Relaxed point defects in Nb3TeS3 (P63/m)

Each is one defect in a periodic cell, named by the atoms that it adds and removes. Nearby atoms may have rearranged, and its site needn't be the most stable one. Unless it was free, the lattice is the bulk crystal's, which may come from another functional.

One interstitial He atom (HeNb24S24Te8), relaxed in r2SCAN+rVV10 with the lattice free:
57
Lattice="5.0415 8.7322 0 5.0415 -8.7322 0 0 0 -14.0704" pbc="T T T"
Te 5.042 -2.911 -13.191
S 6.806 0.591 -13.191
Nb 4.297 0.822 -13.191
S 2.15 2.542 -13.191
Nb 7.222 3.31 -13.191
Nb 3.605 4.6 -13.191
S 6.168 5.599 -13.191
S 3.915 -5.601 -11.432
Nb 6.478 -4.599 -11.432
Nb 2.861 -3.311 -11.432
S 7.935 -2.541 -11.432
Nb 5.785 -0.822 -11.432
S 3.275 -0.59 -11.432
Te 5.042 2.911 -11.432
Te 5.042 -2.911 -9.673
S 6.807 0.59 -9.674
Nb 4.297 0.822 -9.674
S 2.149 2.542 -9.674
Nb 7.223 3.31 -9.674
Nb 3.605 4.6 -9.674
S 6.169 5.601 -9.674
S 3.915 -5.601 -7.915
Nb 6.478 -4.599 -7.915
Nb 2.861 -3.31 -7.915
S 7.935 -2.541 -7.915
Nb 5.786 -0.822 -7.915
S 3.275 -0.59 -7.915
Te 5.042 2.911 -7.915
Te 5.042 -2.911 -6.156
S 6.808 0.59 -6.156
Nb 4.297 0.822 -6.156
S 2.149 2.541 -6.156
Nb 7.222 3.31 -6.156
Nb 3.605 4.599 -6.156
S 6.168 5.601 -6.156
S 3.914 -5.601 -4.397
Nb 6.478 -4.6 -4.397
Nb 2.861 -3.31 -4.397
S 7.934 -2.542 -4.397
Nb 5.786 -0.822 -4.397
S 3.276 -0.59 -4.397
Te 5.042 2.911 -4.397
Te 5.042 -2.911 -2.638
S 6.808 0.59 -2.638
Nb 4.298 0.822 -2.638
S 2.148 2.541 -2.638
Nb 7.222 3.311 -2.638
Nb 3.605 4.599 -2.638
S 6.168 5.601 -2.638
S 3.915 -5.599 -0.88
Nb 6.478 -4.6 -0.879
Nb 2.861 -3.31 -0.879
S 7.933 -2.542 -0.88
Nb 5.786 -0.822 -0.879
S 3.277 -0.591 -0.88
Te 5.042 2.911 -0.879
He 0 0 0
